Relaxed structures: Ir(111) on Sn-ended SrSnO3(010) (orthorhombic perovskite structure)

The metal film is strained to fit the substrate, and the learned potential PET-MAD placed it. DFT then relaxed the substrate's upper half and the film's two nearest planes, with the rest of the film rigid.

The substrate's slab alone (72 O, 24 Sn and 24 Sr atoms), relaxed in r2SCAN+rVV10:
120
Lattice="5.7032 5.7132 0 -11.4064 5.7132 0 0 0 34.2694" pbc="T T F"
O -2.559 2.763 5.5
O -5.998 5.619 5.5
O -0.295 5.619 5.5
O 5.408 5.619 5.5
O -8.262 8.476 5.5
O -2.559 8.476 5.5
Sr -5.795 3.051 5.661
Sr -0.092 3.051 5.661
Sr -8.466 5.908 5.661
Sr -2.762 5.908 5.661
Sr 2.941 5.908 5.661
Sr -5.795 8.764 5.661
O 1.162 1.699 7.308
O -4.016 4.556 7.308
O 1.687 4.556 7.308
O -4.541 7.413 7.308
O 1.162 7.413 7.308
O -4.016 10.269 7.308
Sn 0.008 0.015 7.51
Sn -2.862 2.872 7.51
Sn 2.841 2.872 7.51
Sn -5.695 5.728 7.51
Sn 0.008 5.728 7.51
Sn -2.862 8.585 7.51
O -1.671 1.195 7.791
O -6.886 4.051 7.792
O -1.183 4.051 7.792
O -7.375 6.908 7.791
O -1.671 6.908 7.791
O -6.886 9.765 7.792
Sr -0.024 2.699 9.565
O -3.211 2.936 9.553
O 2.492 2.936 9.553
Sr -8.532 5.555 9.565
Sr -2.829 5.556 9.565
Sr 2.874 5.555 9.565
O -11.047 5.793 9.552
O -5.344 5.793 9.552
O 0.359 5.793 9.552
Sr -5.727 8.412 9.565
Sr -0.024 8.412 9.565
O -3.211 8.65 9.553
O -1.621 1.236 11.308
O -6.934 4.092 11.308
O -1.231 4.092 11.308
O -7.324 6.949 11.308
O -1.621 6.949 11.308
O -6.934 9.806 11.308
Sn 0 0 11.568
Sn -2.852 2.857 11.568
Sn 2.852 2.857 11.568
Sn -5.703 5.713 11.568
Sn 0 5.713 11.568
Sn -2.852 8.57 11.568
O 1.236 1.616 11.854
O -4.088 4.473 11.854
O 1.615 4.473 11.854
O -4.467 7.329 11.854
O 1.236 7.33 11.854
O -4.088 10.186 11.854
O -2.48 2.782 13.589
Sr -5.672 3.01 13.596
Sr 0.03 3.01 13.596
O -6.076 5.639 13.588
O -0.37 5.641 13.589
O 5.331 5.641 13.59
Sr -8.586 5.866 13.596
Sr -2.881 5.867 13.596
Sr 2.82 5.866 13.598
O -8.184 8.5 13.589
O -2.479 8.5 13.588
Sr -5.673 8.723 13.597
O 1.227 1.629 15.354
O -4.079 4.486 15.351
O 1.625 4.486 15.364
O -4.477 7.344 15.353
O 1.227 7.342 15.357
O -4.079 10.2 15.358
Sn -0.01 0.01 15.603
Sn -2.843 2.866 15.602
Sn 2.861 2.864 15.601
Sn -5.711 5.721 15.6
Sn -0.01 5.724 15.602
Sn -2.842 8.579 15.601
O -1.631 1.227 15.889
O -6.925 4.084 15.886
O -1.221 4.084 15.88
O -7.331 6.94 15.878
O -1.633 6.939 15.882
O -6.927 9.799 15.887
O 2.53 2.843 17.623
O -3.181 2.871 17.623
O -11.072 5.718 17.625
O -5.371 5.715 17.621
O 0.321 5.723 17.623
O -3.178 8.571 17.625
Sr -0.015 2.808 17.692
Sr -8.538 5.665 17.687
Sr -2.837 5.667 17.697
Sr 2.858 5.655 17.699
Sr -5.719 8.52 17.691
Sr -0.016 8.524 17.701
O -1.321 1.477 19.443
O -7.232 4.335 19.444
O -1.529 4.333 19.449
O 4.177 4.329 19.449
O -1.322 7.192 19.45
O -7.03 7.183 19.454
Sn -2.891 2.803 19.612
Sn -5.665 5.657 19.613
Sn 0.037 5.66 19.611
Sn -8.591 8.509 19.613
Sn -2.893 8.518 19.615
Sn -5.663 11.374 19.614
O -4.48 4.029 19.848
O 1.239 4.044 19.81
O -4.078 6.891 19.836
O 1.629 6.89 19.835
O -4.476 9.752 19.847
O -9.785 6.893 19.852

The substrate's slab alone (72 O, 24 Sn and 24 Sr atoms), relaxed in r2SCAN+rVV10:
120
Lattice="5.7032 5.7132 0 -11.4064 5.7132 0 0 0 34.2694" pbc="T T F"
O -2.559 2.763 5.5
O -5.998 5.619 5.5
O -0.295 5.619 5.5
O 5.408 5.619 5.5
O -8.262 8.476 5.5
O -2.559 8.476 5.5
Sr -5.795 3.051 5.661
Sr -0.092 3.051 5.661
Sr -8.466 5.908 5.661
Sr -2.762 5.908 5.661
Sr 2.941 5.908 5.661
Sr -5.795 8.764 5.661
O 1.162 1.699 7.308
O -4.016 4.556 7.308
O 1.687 4.556 7.308
O -4.541 7.413 7.308
O 1.162 7.413 7.308
O -4.016 10.269 7.308
Sn 0.008 0.015 7.51
Sn -2.862 2.872 7.51
Sn 2.841 2.872 7.51
Sn -5.695 5.728 7.51
Sn 0.008 5.728 7.51
Sn -2.862 8.585 7.51
O -1.671 1.195 7.791
O -6.886 4.051 7.792
O -1.183 4.051 7.792
O -7.375 6.908 7.791
O -1.671 6.908 7.791
O -6.886 9.765 7.792
Sr -0.024 2.699 9.565
O -3.211 2.936 9.553
O 2.492 2.936 9.553
Sr -8.532 5.555 9.565
Sr -2.829 5.556 9.565
Sr 2.874 5.555 9.565
O -11.047 5.793 9.552
O -5.344 5.793 9.552
O 0.359 5.793 9.552
Sr -5.727 8.412 9.565
Sr -0.024 8.412 9.565
O -3.211 8.65 9.553
O -1.621 1.236 11.308
O -6.934 4.092 11.308
O -1.231 4.092 11.308
O -7.324 6.949 11.308
O -1.621 6.949 11.308
O -6.934 9.806 11.308
Sn 0 0 11.568
Sn -2.852 2.857 11.568
Sn 2.852 2.857 11.568
Sn -5.703 5.713 11.568
Sn 0 5.713 11.568
Sn -2.852 8.57 11.568
O 1.236 1.616 11.854
O -4.088 4.473 11.854
O 1.615 4.473 11.854
O -4.467 7.329 11.854
O 1.236 7.33 11.854
O -4.088 10.186 11.854
O -2.473 2.784 13.589
Sr -5.672 3.01 13.595
Sr 0.031 3.01 13.595
O -6.082 5.641 13.589
O -0.378 5.641 13.589
O 5.325 5.641 13.589
Sr -8.586 5.866 13.595
Sr -2.883 5.866 13.595
Sr 2.82 5.866 13.595
O -8.176 8.497 13.589
O -2.473 8.497 13.589
Sr -5.672 8.723 13.595
O 1.235 1.62 15.335
O -4.087 4.477 15.335
O 1.617 4.477 15.335
O -4.468 7.334 15.335
O 1.235 7.334 15.335
O -4.087 10.19 15.335
Sn -0.004 0.004 15.602
Sn -2.848 2.861 15.602
Sn 2.855 2.861 15.602
Sn -5.707 5.718 15.602
Sn -0.004 5.718 15.602
Sn -2.848 8.574 15.602
O -1.617 1.241 15.902
O -6.938 4.098 15.902
O -1.235 4.098 15.902
O -7.32 6.954 15.902
O -1.617 6.954 15.902
O -6.938 9.811 15.902
O -3.209 2.911 17.622
O 2.494 2.911 17.622
O -11.05 5.768 17.622
O -5.347 5.768 17.622
O 0.356 5.768 17.622
O -3.209 8.624 17.622
Sr -0.04 2.728 17.686
Sr -8.516 5.584 17.686
Sr -2.813 5.584 17.686
Sr 2.89 5.584 17.686
Sr -5.743 8.441 17.686
Sr -0.04 8.441 17.686
O -1.551 1.302 19.422
O -7.006 4.159 19.422
O -1.303 4.159 19.422
O -7.254 7.016 19.422
O -1.551 7.016 19.422
O -7.006 9.873 19.422
Sn -2.902 2.837 19.613
Sn 2.801 2.837 19.613
Sn -11.358 5.694 19.613
Sn -5.655 5.694 19.613
Sn 0.048 5.694 19.613
Sn -2.902 8.55 19.613
O 1.205 1.629 19.874
O -4.059 4.485 19.873
O 1.644 4.485 19.873
O -4.498 7.342 19.874
O 1.205 7.342 19.874
O -4.059 10.198 19.873

The strained film alone (60 Ir atoms), relaxed in r2SCAN+rVV10:
60
Lattice="5.7032 5.7132 0 -11.4064 5.7132 0 0 0 34.2694" pbc="T T F"
Ir 1.061 1.872 22.246
Ir -1.6 2.633 22.246
Ir -4.262 3.395 22.246
Ir 2.962 3.776 22.246
Ir -6.923 4.157 22.246
Ir 0.301 4.538 22.246
Ir -9.585 4.919 22.246
Ir -2.361 5.3 22.246
Ir 4.863 5.68 22.246
Ir -5.022 6.061 22.246
Ir 2.202 6.442 22.246
Ir -7.684 6.823 22.246
Ir -0.46 7.204 22.246
Ir -3.121 7.966 22.246
Ir -5.783 8.727 22.246
Ir -0.473 1.507 24.406
Ir -3.134 2.269 24.406
Ir -5.796 3.031 24.406
Ir 1.429 3.411 24.406
Ir -1.233 4.173 24.406
Ir -3.895 4.935 24.406
Ir 3.33 5.316 24.406
Ir -6.556 5.697 24.406
Ir 0.668 6.078 24.406
Ir -9.218 6.459 24.406
Ir -1.993 6.839 24.406
Ir -4.655 7.601 24.406
Ir -7.316 8.363 24.406
Ir -2.754 9.506 24.406
Ir -5.415 10.267 24.406
Ir -2.007 1.137 26.572
Ir -0.106 3.042 26.572
Ir -2.768 3.803 26.572
Ir -5.429 4.565 26.572
Ir 1.795 4.946 26.572
Ir -8.091 5.327 26.572
Ir -0.867 5.708 26.572
Ir -10.752 6.089 26.572
Ir -3.528 6.47 26.572
Ir -6.19 7.231 26.572
Ir 1.034 7.612 26.572
Ir -8.851 7.993 26.572
Ir -1.627 8.374 26.572
Ir -4.289 9.136 26.572
Ir -6.95 9.898 26.572
Ir 1.034 1.899 28.786
Ir -1.627 2.661 28.786
Ir -4.289 3.423 28.786
Ir 2.935 3.803 28.786
Ir -6.95 4.184 28.786
Ir 0.274 4.565 28.786
Ir -9.612 4.946 28.786
Ir -2.388 5.327 28.786
Ir 4.836 5.708 28.786
Ir -5.049 6.089 28.786
Ir 2.175 6.47 28.786
Ir -7.711 6.85 28.786
Ir -0.487 7.231 28.786
Ir -3.148 7.993 28.786
Ir -5.809 8.755 28.786
